Relaxed structures: AlAs0.0625P0.9375/Si0.125Ge0.875 on GaAs0.8125P0.1875(110)

Each layer is strained to the substrate's lattice, and an alloy is one quasirandom cell.

Bulk AlAs0.0625P0.9375, strained in its (110) plane (AlAs0.0625P0.9375), relaxed in r2SCAN+rVV10:
{"group": "Pmm2", "cell": {"a": 7.639, "b": 7.935, "c": 11.222}, "sites": [["Al", "2e", 0.25, 0, 0.499], ["Al", "2e", 0.2551, 0, 0.9956], ["Al", "2f", 0.2503, 0.5, 0.9988], ["Al", "2f", 0.2509, 0.5, 0.4997], ["Al", "2g", 0, 0.25, 0.7486], ["Al", "2g", 0, 0.2553, 0.252], ["Al", "2h", 0.5, 0.2502, 0.2487], ["Al", "2h", 0.5, 0.2508, 0.7479], ["As", "1a", 0, 0, 0.1265], ["P", "1a", 0, 0, 0.6262], ["P", "1b", 0, 0.5, 0.1261], ["P", "1b", 0, 0.5, 0.6262], ["P", "1c", 0.5, 0, 0.1261], ["P", "1c", 0.5, 0, 0.6261], ["P", "1d", 0.5, 0.5, 0.1262], ["P", "1d", 0.5, 0.5, 0.6263], ["P", "4i", 0.2508, 0.2509, 0.8752], ["P", "4i", 0.2511, 0.2509, 0.3773]]}

Bulk Si0.125Ge0.875, strained in its (110) plane (28 Ge and 4 Si atoms), relaxed in r2SCAN+rVV10:
32
Lattice="7.9352 0 0 0 11.222 0 0 0 7.9535" pbc="T T T"
Si 0.005 0.029 1.021
Ge 3.962 0.007 0.995
Ge 1.98 4.2 0.998
Ge 5.955 4.201 0.998
Ge 0.006 5.618 0.994
Ge 3.962 5.613 0.998
Ge 1.952 9.848 0.999
Ge 5.983 9.848 0.999
Si 0.008 1.38 2.964
Ge 3.958 1.402 2.99
Ge 1.952 2.799 3.005
Ge 5.982 2.77 2.983
Ge 0.01 7.014 2.991
Ge 3.958 7.019 2.987
Ge 1.98 8.447 3.007
Ge 5.955 8.417 2.983
Ge 0.027 0.001 4.943
Si 1.976 4.194 4.966
Ge 5.96 4.194 4.966
Ge 0.028 5.589 4.971
Ge 3.94 5.582 4.967
Si 1.979 9.826 4.967
Ge 5.957 9.824 4.968
Ge 3.941 11.2 4.971
Ge 1.978 2.823 6.935
Ge 1.975 8.454 6.936
Ge 0.009 1.379 6.978
Ge 3.958 1.403 6.951
Ge 5.957 2.793 6.959
Ge 0.009 7.013 6.951
Ge 3.958 7.02 6.955
Ge 5.96 8.423 6.96

A superlattice of the two layers (32 Al, 2 As, 56 Ge, 30 P and 8 Si atoms), relaxed in r2SCAN:
128
Lattice="7.9352 0 0 0 11.222 0 0 0 31.1853" pbc="T T T"
Al 0.003 11.084 0.931
P 1.992 4.166 0.975
P 5.943 4.166 0.976
Al 0.003 5.521 1
Al 3.964 5.537 0.982
P 1.992 9.743 0.974
P 5.943 9.743 0.975
Al 3.964 11.127 0.996
P 3.969 1.324 2.907
As 7.933 1.327 2.885
Al 2.026 2.721 2.867
Al 5.909 2.726 2.871
P 3.969 6.937 2.905
P 7.934 6.937 2.909
Al 1.984 8.293 2.871
Al 5.951 8.297 2.874
P 1.99 4.144 4.779
P 5.945 4.145 4.783
Al 0 5.509 4.8
Al 3.967 5.516 4.805
P 1.991 9.735 4.775
P 5.944 9.736 4.779
Al 0 11.086 4.832
Al 3.968 11.119 4.802
P 0 1.328 6.704
P 3.967 1.331 6.7
Al 1.985 2.704 6.681
Al 5.95 2.703 6.683
P 0 6.942 6.7
P 3.967 6.944 6.701
Al 1.989 8.308 6.681
Al 5.946 8.307 6.682
P 1.99 4.147 8.577
P 5.946 4.147 8.577
Al 0 5.512 8.601
Al 3.967 5.519 8.598
P 1.991 9.737 8.58
P 5.944 9.737 8.58
Al 0 11.089 8.578
Al 3.967 11.122 8.599
As 0 1.332 10.54
P 3.967 1.329 10.508
Al 2.026 2.74 10.491
Al 5.909 2.739 10.489
P 0 6.939 10.507
P 3.967 6.938 10.515
Al 1.984 8.309 10.487
Al 5.951 8.308 10.485
P 1.991 4.145 12.396
P 5.944 4.145 12.391
Al 0 5.495 12.405
Al 3.968 5.514 12.432
P 1.994 9.726 12.39
P 5.941 9.727 12.384
Al 3.968 11.101 12.406
Al 0 11.057 12.48
P 3.969 1.342 14.283
Al 1.983 2.7 14.291
Al 5.952 2.705 14.287
P 3.969 6.97 14.32
P 7.934 6.956 14.287
Al 1.979 8.327 14.309
Al 5.957 8.332 14.305
P 7.934 1.315 14.357
Ge 1.979 4.221 16.228
Ge 5.957 4.226 16.225
Ge 1.937 9.883 16.231
Ge 5.999 9.888 16.228
Ge 3.964 0.047 16.275
Si 0.004 0.095 16.307
Ge 3.964 5.649 16.292
Ge 0.004 5.66 16.275
Si 0.01 1.49 18.225
Ge 3.957 1.512 18.238
Ge 0.011 7.123 18.24
Ge 3.957 7.129 18.241
Ge 1.95 2.917 18.293
Ge 5.985 2.883 18.264
Ge 5.956 8.532 18.259
Ge 1.98 8.566 18.289
Ge 0.027 0.1 20.2
Ge 3.94 0.078 20.224
Ge 0.028 5.689 20.225
Ge 3.94 5.683 20.224
Si 1.976 4.295 20.254
Ge 5.96 4.293 20.25
Si 1.978 9.925 20.254
Ge 5.957 9.921 20.251
Ge 0.009 1.476 22.235
Ge 3.958 1.501 22.212
Ge 1.977 2.923 22.221
Ge 5.957 2.893 22.243
Ge 0.009 7.111 22.213
Ge 3.958 7.119 22.216
Ge 5.96 8.522 22.244
Ge 1.975 8.554 22.222
Si 0.005 0.129 24.228
Ge 3.962 0.107 24.213
Ge 1.98 4.299 24.24
Ge 5.955 4.3 24.24
Ge 0.006 5.719 24.215
Ge 3.962 5.713 24.215
Ge 1.951 9.946 24.24
Ge 5.984 9.946 24.239
Si 0.008 1.48 26.163
Ge 3.959 1.5 26.211
Ge 5.984 2.87 26.229
Ge 0.009 7.113 26.214
Ge 3.959 7.119 26.202
Ge 5.955 8.52 26.232
Ge 1.951 2.897 26.251
Ge 1.98 8.548 26.254
Ge 0.028 0.125 28.138
Ge 3.94 0.098 28.201
Si 1.976 4.304 28.212
Ge 5.96 4.302 28.218
Ge 0.029 5.705 28.201
Ge 3.94 5.691 28.177
Si 1.977 9.941 28.214
Ge 5.959 9.938 28.221
Ge 1.984 8.488 30.141
Ge 0.013 1.424 30.207
Ge 3.954 1.43 30.246
Ge 5.951 2.842 30.183
Ge 1.984 2.879 30.157
Ge 0.014 7.038 30.243
Ge 3.954 7.038 30.214
Ge 5.951 8.45 30.166
